Relaxed point defects in CdMg4S5 (P63/mmc)

Each is one defect in a periodic cell, named by the atoms that it adds and removes. Nearby atoms may have rearranged, and its site needn't be the most stable one. Unless it was free, the lattice is the bulk crystal's, which may come from another functional.

Mg in place of one S atom (Cd18Mg73S89, charge -2), relaxed in r2SCAN+rVV10:
180
Lattice="11.0159 0 0 5.5079 9.54 0 0 0 31.027" pbc="T T T"
Cd 5.419 3.168 0.003
Cd 14.632 6.296 0.012
Cd 7.351 6.341 0.056
Cd 12.023 2.641 0.194
Mg 9.803 1.381 1.268
S 11.017 8.468 1.649
S 7.315 2.046 1.741
S 3.491 2.054 1.695
S 5.429 5.225 1.729
S 12.732 5.157 1.708
S 14.612 8.431 1.766
S 9.108 5.365 1.86
S 7.411 8.296 1.887
Mg 12.373 2.887 3.1
Mg 5.359 3.087 3.185
Mg 14.549 6.234 3.19
Mg 10.982 6.338 3.179
Mg 5.567 9.402 3.248
Mg 9.164 9.478 3.181
Mg 12.791 9.477 3.22
Mg 9.134 3.236 3.262
Mg 7.268 6.26 3.264
S 1.783 0.968 4.827
S 5.433 0.999 4.763
S 3.597 4.17 4.768
S 7.268 4.174 4.787
S 10.94 4.198 4.836
S 5.443 7.336 4.792
S 12.778 7.348 4.774
S 9.155 7.372 4.84
S 9.069 0.966 4.878
Mg 5.43 3.136 6.248
Mg 12.797 3.115 6.221
Mg 14.631 6.277 6.25
Mg 9.106 3.092 6.279
Mg 7.301 6.304 6.278
Mg 10.955 6.31 6.271
Mg 9.125 9.47 6.267
Mg 12.789 9.474 6.279
Mg 16.437 9.473 6.275
S 3.62 2.069 7.818
S 7.272 2.066 7.841
S 10.95 2.059 7.834
S 5.45 5.243 7.83
S 9.119 5.243 7.839
S 12.801 5.238 7.82
S 7.285 8.412 7.838
S 10.964 8.43 7.837
S 14.63 8.406 7.845
Mg 5.457 3.131 9.306
Mg 9.123 3.133 9.313
Mg 12.797 3.125 9.293
Mg 7.294 6.306 9.316
Mg 10.971 6.306 9.31
Mg 14.635 6.306 9.308
Mg 9.126 9.496 9.309
Mg 12.805 9.49 9.315
Mg 16.474 9.484 9.311
S 1.798 1.022 10.856
S 5.467 1.021 10.858
S 9.142 1.023 10.854
S 3.633 4.2 10.851
S 7.301 4.202 10.865
S 10.979 4.2 10.855
S 5.47 7.378 10.86
S 9.145 7.385 10.855
S 12.811 7.38 10.862
Mg 5.473 3.146 12.358
Mg 12.819 3.148 12.353
Mg 9.146 3.15 12.359
Mg 7.312 6.33 12.36
Mg 10.982 6.328 12.358
Mg 14.655 6.327 12.357
Mg 9.148 9.509 12.358
Mg 12.818 9.509 12.359
Mg 16.491 9.505 12.359
S 10.992 2.098 13.849
S 3.647 2.1 13.852
S 7.321 2.1 13.854
S 5.484 5.277 13.853
S 9.156 5.278 13.854
S 12.829 5.278 13.851
S 7.322 8.461 13.853
S 10.993 8.459 13.853
S 14.662 8.459 13.853
Cd 3.674 0.007 15.52
Cd 7.345 0.006 15.521
Cd 11.018 0.006 15.521
Cd 1.838 3.185 15.519
Cd 5.51 3.185 15.521
Cd 9.182 3.184 15.521
Cd 3.674 6.365 15.52
Cd 7.345 6.365 15.522
Cd 11.018 6.364 15.52
S 1.866 1.092 17.19
S 5.537 1.092 17.186
S 9.212 1.091 17.189
S 3.702 4.271 17.188
S 7.376 4.272 17.19
S 11.047 4.271 17.189
S 5.538 7.453 17.189
S 9.211 7.452 17.186
S 12.883 7.452 17.187
Mg 0.041 0.043 18.686
Mg 3.713 0.042 18.681
Mg 7.386 0.045 18.68
Mg 1.877 3.223 18.685
Mg 5.549 3.223 18.681
Mg 9.223 3.221 18.684
Mg 3.714 6.402 18.682
Mg 7.387 6.405 18.683
Mg 11.056 6.402 18.68
S 3.721 2.168 20.182
S 7.394 2.172 20.181
S 11.068 2.17 20.189
S 9.23 5.348 20.183
S 5.562 5.351 20.177
S 12.9 5.351 20.182
S 7.393 8.531 20.184
S 11.068 8.53 20.176
S 14.737 8.53 20.184
Mg 0.066 0.061 21.737
Mg 3.743 0.062 21.724
Mg 7.409 0.065 21.725
Mg 1.906 3.246 21.735
Mg 5.575 3.243 21.728
Mg 9.245 3.242 21.735
Mg 3.741 6.423 21.728
Mg 7.411 6.423 21.731
Mg 11.082 6.427 21.724
S 1.914 1.13 23.209
S 5.588 1.125 23.201
S 9.256 1.13 23.213
S 3.75 4.313 23.194
S 7.422 4.311 23.198
S 11.092 4.313 23.21
S 5.586 7.492 23.206
S 9.26 7.496 23.205
S 12.927 7.497 23.2
Mg 0.092 0.078 24.798
Mg 3.739 0.09 24.759
Mg 7.446 0.085 24.765
Mg 1.922 3.257 24.792
Mg 5.597 3.266 24.765
Mg 9.266 3.262 24.789
Mg 3.765 6.434 24.768
Mg 7.427 6.437 24.779
Mg 11.102 6.422 24.758
S 3.796 2.222 26.205
S 7.417 2.212 26.236
S 11.095 2.198 26.229
S 5.602 5.378 26.243
S 9.244 5.401 26.225
S 12.973 5.396 26.21
S 7.438 8.531 26.235
S 14.783 8.538 26.236
S 11.106 8.568 26.244
Mg 3.809 0.062 27.774
Mg 7.475 0.103 27.802
Mg 9.271 3.237 27.845
Mg 5.589 3.294 27.836
Mg 3.786 6.411 27.835
Mg 11.103 6.525 27.774
Mg 0.069 0.09 27.873
Mg 1.976 3.299 27.866
Mg 7.446 6.431 27.854
S 2.05 1.127 29.048
S 11.141 4.47 29.03
S 9.202 1.106 29.197
S 5.595 1.135 29.28
S 3.771 4.319 29.293
S 7.411 4.321 29.326
S 5.606 7.435 29.299
S 12.946 7.493 29.285
S 9.26 7.5 29.363
Cd 7.354 0.015 30.93
Cd 9.409 3.601 30.905
Cd 5.979 9.429 30.947
Cd 3.696 0.094 30.976
Cd 11.122 6.335 30.987

Mg in place of one S atom (Cd18Mg73S89, charge +1, atomic moments summing to 0.5 μB), relaxed in r2SCAN+rVV10:
180
Lattice="11.0159 0 0 5.5079 9.54 0 0 0 31.027" pbc="T T T"
Cd 5.492 3.228 0.01
Cd 11.027 1.028 0.473
Mg 10.904 3.903 0.955
S 5.474 5.316 1.708
S 12.806 5.267 1.666
S 7.299 8.528 1.7
S 10.999 8.451 1.678
S 14.706 8.558 1.671
S 3.701 2.083 1.769
S 7.199 2.073 1.818
S 9.14 5.357 1.764
Mg 7.308 6.403 3.216
Mg 10.976 6.396 3.21
Mg 14.664 6.378 3.195
Mg 9.153 9.487 3.197
Mg 12.822 9.489 3.2
Mg 2.005 3.188 3.261
Mg 5.455 3.203 3.252
Mg 8.903 3.219 3.257
Mg 5.497 9.387 3.275
S 10.983 4.149 4.571
S 5.477 1.031 4.748
S 1.786 1.056 4.671
S 9.176 1.056 4.666
S 12.83 7.399 4.715
S 3.664 4.25 4.762
S 7.273 4.259 4.781
S 5.476 7.388 4.751
S 9.158 7.416 4.752
Mg 5.479 3.141 6.301
Mg 9.159 3.146 6.269
Mg 12.812 3.147 6.274
Mg 7.326 6.349 6.297
Mg 10.988 6.345 6.264
Mg 14.654 6.343 6.291
Mg 9.168 9.52 6.268
Mg 12.818 9.524 6.264
Mg 16.494 9.533 6.285
S 12.811 5.27 7.749
S 3.641 2.09 7.768
S 7.322 2.089 7.768
S 10.99 2.1 7.76
S 5.481 5.279 7.789
S 9.171 5.267 7.753
S 7.319 8.464 7.768
S 10.998 8.454 7.773
S 14.659 8.46 7.761
Mg 1.823 3.157 9.323
Mg 5.491 3.16 9.329
Mg 9.156 3.155 9.32
Mg 3.661 6.336 9.326
Mg 7.322 6.336 9.326
Mg 10.999 6.339 9.316
Mg 5.489 9.51 9.325
Mg 9.166 9.513 9.319
Mg 12.833 9.514 9.317
S 1.819 1.036 10.813
S 5.495 1.041 10.814
S 9.169 1.036 10.813
S 3.658 4.22 10.815
S 7.331 4.22 10.816
S 11.001 4.214 10.812
S 5.494 7.398 10.821
S 9.161 7.392 10.812
S 12.845 7.393 10.811
Mg 1.824 3.155 12.366
Mg 5.493 3.154 12.37
Mg 9.164 3.154 12.367
Mg 3.657 6.334 12.37
Mg 7.33 6.335 12.371
Mg 11.003 6.335 12.363
Mg 5.494 9.515 12.37
Mg 9.166 9.515 12.363
Mg 12.838 9.514 12.363
S 3.661 2.095 13.835
S 7.328 2.094 13.835
S 11.005 2.099 13.834
S 5.494 5.275 13.834
S 9.17 5.278 13.834
S 12.837 5.277 13.835
S 7.334 8.458 13.836
S 11.003 8.458 13.83
S 14.673 8.456 13.836
Cd 1.839 3.17 15.525
Cd 5.508 3.172 15.524
Cd 9.179 3.17 15.524
Cd 3.674 6.35 15.523
Cd 7.343 6.349 15.523
Cd 11.017 6.352 15.523
Cd 5.508 9.529 15.524
Cd 9.182 9.53 15.523
Cd 12.852 9.529 15.522
S 1.847 1.059 17.193
S 5.522 1.062 17.189
S 9.193 1.06 17.193
S 3.684 4.241 17.191
S 7.357 4.24 17.191
S 11.027 4.239 17.192
S 5.521 7.42 17.191
S 9.188 7.418 17.19
S 12.867 7.419 17.188
Mg 0.013 0 18.684
Mg 3.687 0 18.679
Mg 7.356 -0.001 18.678
Mg 1.85 3.18 18.682
Mg 5.521 3.181 18.68
Mg 9.192 3.181 18.684
Mg 3.685 6.361 18.679
Mg 7.357 6.36 18.681
Mg 11.03 6.363 18.678
S 3.686 2.115 20.208
S 7.356 2.114 20.209
S 11.03 2.118 20.213
S 5.52 5.295 20.205
S 9.197 5.299 20.209
S 12.863 5.298 20.207
S 7.362 8.479 20.211
S 11.028 8.477 20.207
S 14.697 8.478 20.209
Mg 1.857 3.178 21.727
Mg 5.526 3.18 21.722
Mg 9.196 3.178 21.731
Mg 3.692 6.357 21.718
Mg 7.36 6.354 21.72
Mg 11.035 6.36 21.725
Mg 5.525 9.537 21.729
Mg 9.201 9.538 21.725
Mg 12.869 9.537 21.724
S 5.536 7.418 23.244
S 1.859 1.057 23.261
S 5.536 1.059 23.259
S 9.207 1.06 23.263
S 3.696 4.237 23.25
S 7.373 4.235 23.256
S 11.04 4.237 23.264
S 9.205 7.413 23.258
S 12.878 7.416 23.254
Mg 1.863 3.172 24.77
Mg 5.537 3.17 24.764
Mg 9.209 3.17 24.785
Mg 3.704 6.356 24.751
Mg 7.37 6.353 24.756
Mg 11.046 6.351 24.763
Mg 5.536 9.532 24.781
Mg 9.205 9.534 24.763
Mg 12.885 9.532 24.763
S 3.715 2.112 26.31
S 7.369 2.108 26.32
S 11.048 2.116 26.328
S 5.54 5.269 26.272
S 9.213 5.281 26.326
S 12.89 5.285 26.311
S 7.377 8.462 26.284
S 11.048 8.47 26.323
S 14.72 8.463 26.28
Mg 1.867 3.17 27.818
Mg 5.544 3.166 27.818
Mg 11.059 6.314 27.801
Mg 3.766 6.366 27.783
Mg 7.341 6.356 27.79
Mg 9.23 9.533 27.802
Mg 12.886 9.535 27.797
Mg 9.236 3.162 27.857
Mg 5.557 9.493 27.87
S 1.898 0.995 29.254
S 9.216 0.967 29.265
S 3.733 4.271 29.325
S 7.335 4.263 29.328
S 5.562 7.407 29.265
S 9.197 7.418 29.308
S 12.923 7.418 29.293
S 5.542 1.066 29.417
S 11.071 4.258 29.43
Cd 8.72 2.862 30.925
Cd 2.193 2.967 30.889
Cd 11.066 6.591 30.878
Cd 3.813 6.511 30.965
Cd 7.302 6.465 30.989
Cd 9.133 9.492 30.998
Cd 12.877 9.483 30.986

Mg in place of one S atom (Cd18Mg73S89, charge +3, atomic moments summing to 0.2 μB), relaxed in r2SCAN+rVV10:
180
Lattice="11.0159 0 0 5.5079 9.54 0 0 0 31.027" pbc="T T T"
Cd 0 0 0.033
Cd 3.672 -0.001 0.03
Cd 7.345 0 0.03
Cd 1.836 3.179 0.033
Cd 5.508 3.178 0.032
Cd 9.181 3.179 0.033
Cd 7.346 6.361 0.033
Cd 11.016 6.359 0.03
Cd 14.686 6.361 0.032
S 3.658 2.108 1.698
S 7.331 2.108 1.698
S 11.002 2.109 1.697
S 5.494 5.289 1.697
S 9.166 5.288 1.698
S 12.838 5.288 1.698
S 7.33 8.469 1.698
S 11.002 8.469 1.696
S 14.674 8.469 1.698
Mg 5.492 3.168 3.17
Mg 9.165 3.167 3.17
Mg 12.835 3.167 3.17
Mg 7.328 6.347 3.171
Mg 10.999 6.347 3.17
Mg 14.672 6.348 3.171
Mg 9.164 9.527 3.17
Mg 12.836 9.527 3.17
Mg 16.508 9.528 3.171
S 1.82 1.048 4.717
S 9.164 1.049 4.717
S 5.493 1.05 4.717
S 3.654 4.228 4.717
S 7.33 4.228 4.718
S 11.001 4.229 4.717
S 5.494 7.41 4.718
S 9.163 7.409 4.718
S 12.837 7.407 4.717
Mg 5.489 3.168 6.197
Mg 9.162 3.167 6.198
Mg 12.833 3.167 6.198
Mg 7.326 6.346 6.199
Mg 10.996 6.345 6.199
Mg 14.67 6.346 6.197
Mg 9.16 9.527 6.198
Mg 12.834 9.526 6.197
Mg 16.505 9.526 6.198
S 3.64 2.099 7.771
S 7.323 2.1 7.771
S 10.991 2.102 7.769
S 5.483 5.281 7.761
S 9.158 5.277 7.774
S 12.822 5.278 7.772
S 7.316 8.467 7.773
S 10.99 8.462 7.754
S 14.664 8.467 7.771
Mg 5.481 3.159 9.221
Mg 9.16 3.156 9.226
Mg 12.818 3.157 9.226
Mg 7.319 6.342 9.224
Mg 14.66 6.342 9.221
Mg 10.989 6.35 9.225
Mg 9.16 9.517 9.225
Mg 12.818 9.517 9.223
Mg 16.496 9.53 9.226
S 5.483 1.048 10.8
S 3.654 4.229 10.807
S 7.311 4.231 10.808
S 5.487 7.392 10.808
S 9.15 7.402 10.804
S 12.83 7.4 10.8
S 1.793 1.055 10.862
S 9.176 1.056 10.857
S 10.993 4.203 10.863
Mg 9.113 3.192 12.247
Mg 5.485 9.473 12.246
Mg 1.85 3.187 12.253
Mg 5.481 3.185 12.269
Mg 3.666 6.331 12.269
Mg 7.301 6.332 12.278
Mg 10.983 6.375 12.259
Mg 9.178 9.502 12.259
Mg 12.794 9.503 12.251
S 3.689 2.058 13.786
S 7.285 2.061 13.775
S 9.165 5.327 13.803
S 12.81 5.343 13.786
S 7.361 8.449 13.802
S 10.984 8.46 13.839
S 14.611 8.453 13.777
S 5.481 5.281 13.896
S 11.01 2.116 14.219
Cd 8.832 3.322 15.344
Cd 2.19 3.383 15.34
Cd 5.46 9.172 15.344
Cd 5.507 3.134 15.491
Cd 7.366 6.373 15.499
Cd 10.998 6.374 15.508
Cd 14.649 6.383 15.491
Cd 9.183 9.518 15.507
Cd 12.794 9.507 15.491
Mg 11.045 2.14 16.642
S 5.524 1.075 17.213
S 3.722 4.273 17.206
S 7.33 4.27 17.208
S 5.524 7.398 17.208
S 9.192 7.431 17.225
S 12.871 7.433 17.213
S 9.14 1.041 17.309
S 1.916 1.045 17.36
S 11.04 4.323 17.361
Mg 9.044 3.3 18.742
Mg 5.541 9.365 18.741
Mg 5.533 3.169 18.751
Mg 2.021 3.29 18.751
Mg 7.387 6.388 18.756
Mg 11.037 6.436 18.787
Mg 14.688 6.393 18.751
Mg 9.253 9.526 18.787
Mg 12.83 9.531 18.776
S 5.529 5.315 20.212
S 3.685 2.137 20.269
S 7.39 2.138 20.26
S 9.204 5.308 20.273
S 12.872 5.309 20.269
S 7.36 8.501 20.272
S 11.042 8.498 20.273
S 14.724 8.514 20.26
Mg 5.533 3.209 21.838
Mg 3.707 6.372 21.837
Mg 7.36 6.373 21.841
Mg 3.698 0.018 21.854
Mg 7.374 0.02 21.852
Mg 1.969 3.261 21.894
Mg 9.098 3.263 21.896
Mg 11.043 6.378 21.853
Mg 5.536 9.431 21.898
S 1.833 1.094 23.247
S 11.041 4.225 23.246
S 5.535 1.08 23.297
S 9.235 1.094 23.251
S 3.725 4.273 23.328
S 7.341 4.274 23.327
S 5.532 7.404 23.329
S 9.205 7.437 23.299
S 12.881 7.439 23.297
Mg 0.018 0.02 24.898
Mg 3.698 0.008 24.883
Mg 7.357 0.009 24.883
Mg 1.849 3.189 24.896
Mg 5.528 3.183 24.897
Mg 9.204 3.188 24.898
Mg 3.682 6.377 24.897
Mg 7.372 6.378 24.899
Mg 11.035 6.38 24.883
S 3.684 2.126 26.343
S 7.367 2.126 26.345
S 11.033 2.132 26.347
S 9.204 5.308 26.343
S 12.861 5.308 26.343
S 7.362 8.498 26.344
S 11.033 8.491 26.349
S 14.704 8.499 26.344
S 5.525 5.311 26.36
Mg 0.019 0.012 27.925
Mg 3.69 0.014 27.919
Mg 7.364 0.014 27.919
Mg 1.857 3.193 27.924
Mg 5.526 3.197 27.922
Mg 9.197 3.194 27.926
Mg 3.693 6.372 27.921
Mg 7.36 6.372 27.923
Mg 11.035 6.373 27.918
S 1.852 1.072 29.37
S 5.524 1.072 29.366
S 9.197 1.072 29.37
S 3.687 4.252 29.37
S 7.36 4.252 29.371
S 11.032 4.251 29.369
S 5.524 7.433 29.371
S 9.196 7.432 29.366
S 12.868 7.431 29.366

Mg in place of one S atom (Cd18Mg73S89, charge -1, atomic moments summing to 0.4 μB), loosely relaxed in r2SCAN+rVV10:
180
Lattice="11.0159 0 0 5.5079 9.54 0 0 0 31.027" pbc="T T T"
Cd 7.351 6.321 0.042
Mg 9.287 1.076 0.672
Cd 11.57 2.308 1.193
S 7.267 2.013 1.721
S 3.557 2.098 1.702
S 12.802 5.246 1.731
S 5.471 5.255 1.731
S 10.951 8.441 1.713
S 14.566 8.43 1.754
S 9.134 5.4 1.853
S 7.438 8.32 1.865
Mg 9.166 3.24 3.122
Mg 5.568 9.419 3.123
Mg 5.461 3.122 3.191
Mg 11.021 6.345 3.21
Mg 14.625 6.328 3.2
Mg 9.166 9.536 3.205
Mg 12.766 9.476 3.204
Mg 1.923 3.255 3.346
Mg 7.308 6.298 3.269
S 9.194 1.049 4.673
S 1.832 1.047 4.769
S 5.484 1.037 4.769
S 3.681 4.23 4.788
S 7.33 4.196 4.757
S 11.016 4.223 4.775
S 5.484 7.391 4.764
S 9.187 7.405 4.828
S 12.829 7.398 4.786
Mg 9.179 3.14 6.226
Mg 12.852 9.526 6.249
Mg 16.508 9.531 6.225
Mg 12.826 3.145 6.307
Mg 5.513 3.151 6.27
Mg 7.34 6.337 6.278
Mg 10.993 6.344 6.275
Mg 14.678 6.355 6.274
Mg 9.162 9.507 6.269
S 3.659 2.1 7.807
S 7.337 2.092 7.787
S 10.996 2.092 7.799
S 5.492 5.274 7.808
S 9.162 5.267 7.807
S 12.842 5.275 7.81
S 7.322 8.456 7.806
S 11.006 8.463 7.819
S 14.675 8.464 7.79
Mg 5.494 3.159 9.313
Mg 9.167 3.161 9.3
Mg 12.839 3.16 9.323
Mg 3.659 6.338 9.314
Mg 7.331 6.338 9.31
Mg 11.002 6.341 9.311
Mg 5.498 9.516 9.299
Mg 9.167 9.518 9.309
Mg 12.836 9.518 9.306
S 1.826 1.045 10.836
S 5.499 1.048 10.839
S 9.17 1.044 10.83
S 3.662 4.224 10.841
S 7.334 4.221 10.834
S 11.006 4.223 10.838
S 5.495 7.405 10.833
S 9.169 7.404 10.838
S 12.846 7.405 10.839
Mg 5.499 3.166 12.36
Mg 9.168 3.164 12.354
Mg 12.84 3.164 12.364
Mg 7.331 6.344 12.356
Mg 11.007 6.345 12.358
Mg 14.678 6.346 12.36
Mg 9.169 9.527 12.358
Mg 12.842 9.526 12.355
Mg 16.513 9.526 12.354
S 3.666 2.112 13.843
S 7.338 2.11 13.84
S 11.007 2.109 13.84
S 5.5 5.29 13.843
S 9.172 5.291 13.84
S 12.847 5.29 13.843
S 7.337 8.469 13.84
S 11.008 8.471 13.84
S 14.681 8.472 13.839
Cd 0.012 0.009 15.518
Cd 3.681 0.009 15.518
Cd 7.354 0.009 15.516
Cd 1.846 3.188 15.521
Cd 5.521 3.189 15.519
Cd 9.19 3.19 15.518
Cd 3.684 6.371 15.519
Cd 7.353 6.369 15.518
Cd 11.026 6.369 15.517
S 1.866 1.088 17.186
S 5.538 1.089 17.181
S 9.21 1.088 17.182
S 3.702 4.269 17.183
S 7.375 4.269 17.183
S 11.046 4.269 17.185
S 5.538 7.45 17.183
S 9.21 7.448 17.18
S 12.882 7.449 17.18
Mg 0.035 0.036 18.682
Mg 3.709 0.035 18.679
Mg 7.38 0.036 18.676
Mg 1.872 3.215 18.685
Mg 5.544 3.214 18.678
Mg 9.217 3.214 18.681
Mg 3.707 6.395 18.678
Mg 7.38 6.395 18.679
Mg 11.053 6.396 18.678
S 3.711 2.158 20.188
S 7.383 2.158 20.184
S 11.054 2.158 20.194
S 5.548 5.339 20.18
S 9.221 5.339 20.186
S 12.891 5.338 20.188
S 7.384 8.518 20.187
S 11.056 8.519 20.183
S 14.726 8.518 20.185
Mg 0.049 0.043 21.733
Mg 3.719 0.047 21.726
Mg 7.391 0.046 21.72
Mg 1.885 3.227 21.742
Mg 5.558 3.23 21.725
Mg 9.226 3.229 21.732
Mg 3.724 6.407 21.725
Mg 7.391 6.405 21.728
Mg 11.063 6.407 21.725
S 1.886 1.109 23.229
S 5.565 1.105 23.217
S 9.232 1.11 23.217
S 3.728 4.293 23.21
S 7.4 4.289 23.217
S 11.067 4.291 23.229
S 5.563 7.472 23.218
S 9.239 7.475 23.215
S 12.9 7.476 23.218
Mg 0.048 0.057 24.789
Mg 3.714 0.063 24.764
Mg 7.412 0.059 24.758
Mg 1.892 3.233 24.811
Mg 5.556 3.232 24.762
Mg 9.24 3.222 24.787
Mg 3.724 6.404 24.762
Mg 7.408 6.414 24.773
Mg 11.074 6.397 24.765
S 3.744 2.185 26.24
S 12.927 5.361 26.244
S 7.378 2.188 26.254
S 11.069 2.167 26.257
S 5.587 5.359 26.251
S 9.21 5.356 26.255
S 7.391 8.503 26.254
S 11.07 8.532 26.279
S 14.742 8.501 26.256
Mg 3.708 0.024 27.78
Mg 7.405 0.06 27.781
Mg 9.248 3.195 27.849
Mg 5.564 3.292 27.81
Mg 3.767 6.373 27.808
Mg 11.041 6.435 27.786
Mg 11.045 0.063 27.854
Mg 1.949 3.255 27.943
Mg 7.419 6.402 27.857
S 1.965 1.089 29.114
S 11.102 4.383 29.101
S 9.126 1.045 29.227
S 5.503 1.132 29.259
S 3.769 4.311 29.274
S 5.571 7.417 29.329
S 12.903 7.425 29.28
S 7.408 4.278 29.359
S 9.242 7.47 29.413
Cd 9.472 3.627 30.932
Cd 12.422 9.338 30.876
Cd 6.016 9.414 30.918
Cd 3.582 0.123 30.984
Cd 5.405 3.2 31.004
Cd 11.101 6.247 30.998
Cd 3.626 6.264 31.018

Cd in place of one S atom (Cd19Mg72S89, charge -2), loosely relaxed in r2SCAN+rVV10:
180
Lattice="11.0159 0 0 5.5079 9.54 0 0 0 31.027" pbc="T T T"
Cd 5.474 3.132 0.037
Cd 14.644 6.328 0.041
Cd 7.321 6.332 0.054
Cd 10.842 1.934 1.625
S 3.508 2.076 1.692
S 7.309 2.093 1.734
S 5.447 5.227 1.735
S 12.75 5.204 1.709
S 11.017 8.49 1.663
S 9.13 5.361 1.786
S 7.43 8.293 1.834
S 14.592 8.34 1.793
Mg 5.418 3.086 3.17
Mg 9.129 3.241 3.218
Mg 7.319 6.278 3.236
Mg 14.57 6.263 3.191
Mg 10.964 6.373 3.174
Mg 5.529 9.323 3.164
Mg 9.16 9.476 3.18
Mg 12.827 9.509 3.181
Mg 12.719 3.122 3.279
S 1.822 0.991 4.833
S 5.457 1.018 4.763
S 9.106 0.994 4.839
S 3.608 4.179 4.76
S 7.298 4.195 4.778
S 5.466 7.345 4.788
S 9.17 7.389 4.832
S 12.794 7.374 4.786
S 10.969 4.243 4.856
Mg 5.465 3.137 6.247
Mg 16.474 9.504 6.237
Mg 9.145 3.117 6.257
Mg 12.795 3.124 6.278
Mg 7.322 6.328 6.266
Mg 10.979 6.332 6.269
Mg 14.64 6.318 6.252
Mg 9.143 9.501 6.261
Mg 12.821 9.508 6.253
S 3.644 2.095 7.828
S 7.3 2.095 7.832
S 10.977 2.08 7.837
S 5.473 5.26 7.814
S 9.132 5.265 7.841
S 12.829 5.268 7.836
S 7.306 8.438 7.837
S 14.653 8.434 7.832
S 10.989 8.454 7.834
Mg 5.48 3.158 9.305
Mg 9.15 3.157 9.304
Mg 12.822 3.153 9.309
Mg 7.314 6.332 9.309
Mg 10.984 6.332 9.306
Mg 14.666 6.331 9.306
Mg 9.151 9.513 9.304
Mg 12.827 9.516 9.304
Mg 16.496 9.506 9.298
S 1.819 1.043 10.854
S 5.487 1.044 10.858
S 9.162 1.043 10.853
S 3.65 4.219 10.858
S 7.326 4.221 10.858
S 11 4.222 10.858
S 5.49 7.404 10.857
S 9.163 7.405 10.86
S 12.831 7.4 10.858
Mg 5.493 3.167 12.355
Mg 9.166 3.167 12.355
Mg 12.833 3.164 12.359
Mg 7.326 6.344 12.355
Mg 10.999 6.343 12.356
Mg 14.674 6.345 12.354
Mg 9.164 9.528 12.356
Mg 12.835 9.527 12.353
Mg 16.509 9.527 12.353
S 3.66 2.111 13.853
S 7.333 2.109 13.852
S 10.999 2.106 13.853
S 5.494 5.287 13.857
S 9.162 5.288 13.854
S 12.843 5.288 13.853
S 7.331 8.466 13.851
S 11.002 8.467 13.853
S 14.675 8.469 13.851
Cd 0.002 0 15.516
Cd 3.672 0.002 15.517
Cd 7.346 0.001 15.517
Cd 1.836 3.18 15.517
Cd 5.51 3.182 15.519
Cd 9.182 3.181 15.517
Cd 3.676 6.361 15.518
Cd 7.344 6.361 15.518
Cd 11.017 6.358 15.517
S 1.851 1.074 17.188
S 5.523 1.074 17.188
S 9.198 1.074 17.19
S 3.684 4.253 17.189
S 7.362 4.253 17.186
S 11.033 4.253 17.187
S 5.525 7.436 17.187
S 9.195 7.433 17.189
S 12.868 7.432 17.187
Mg 0.02 0.014 18.681
Mg 3.688 0.017 18.679
Mg 7.363 0.015 18.678
Mg 1.852 3.194 18.679
Mg 5.529 3.199 18.678
Mg 9.198 3.199 18.678
Mg 3.694 6.376 18.679
Mg 7.358 6.373 18.68
Mg 11.034 6.372 18.678
S 3.696 2.143 20.181
S 7.366 2.138 20.181
S 11.03 2.136 20.185
S 5.526 5.319 20.183
S 9.196 5.322 20.184
S 12.876 5.32 20.181
S 7.364 8.493 20.185
S 11.035 8.497 20.179
S 14.709 8.499 20.186
Mg 0.029 0.024 21.732
Mg 3.703 0.028 21.724
Mg 7.368 0.026 21.728
Mg 1.863 3.206 21.72
Mg 5.538 3.204 21.732
Mg 9.203 3.21 21.728
Mg 3.698 6.389 21.733
Mg 7.37 6.385 21.734
Mg 11.045 6.39 21.723
S 1.872 1.094 23.206
S 5.54 1.087 23.208
S 9.213 1.094 23.208
S 3.706 4.274 23.197
S 7.374 4.275 23.209
S 11.049 4.278 23.203
S 5.54 7.451 23.214
S 9.219 7.459 23.204
S 12.879 7.459 23.208
Mg 0.039 0.035 24.785
Mg 3.686 0.043 24.766
Mg 7.402 0.051 24.772
Mg 1.874 3.224 24.759
Mg 5.545 3.23 24.781
Mg 9.214 3.228 24.774
Mg 3.719 6.397 24.782
Mg 7.368 6.398 24.787
Mg 11.045 6.385 24.762
S 3.739 2.181 26.216
S 7.365 2.182 26.234
S 11.054 2.166 26.202
S 9.186 5.364 26.222
S 12.92 5.367 26.213
S 7.379 8.497 26.235
S 11.064 8.541 26.245
S 14.731 8.502 26.242
S 5.542 5.334 26.284
Mg 0.046 0.043 27.841
Mg 3.777 0.041 27.804
Mg 7.418 0.081 27.831
Mg 1.895 3.246 27.77
Mg 9.219 3.244 27.808
Mg 11.071 6.529 27.791
Mg 5.543 3.223 27.876
Mg 3.707 6.391 27.87
Mg 7.387 6.397 27.87
S 11.075 4.462 29.018
S 1.988 1.087 29.064
S 9.209 1.121 29.139
S 5.567 1.093 29.321
S 7.386 4.279 29.349
S 5.545 7.422 29.319
S 9.212 7.477 29.322
S 12.905 7.498 29.324
S 3.677 4.259 29.359
Cd 12.543 3.086 30.853
Cd 9.418 3.358 30.911
Cd 3.622 0.027 31.018
Cd 7.571 0.108 31.007
Cd 11.03 6.382 31.013
Cd 5.715 9.522 30.952
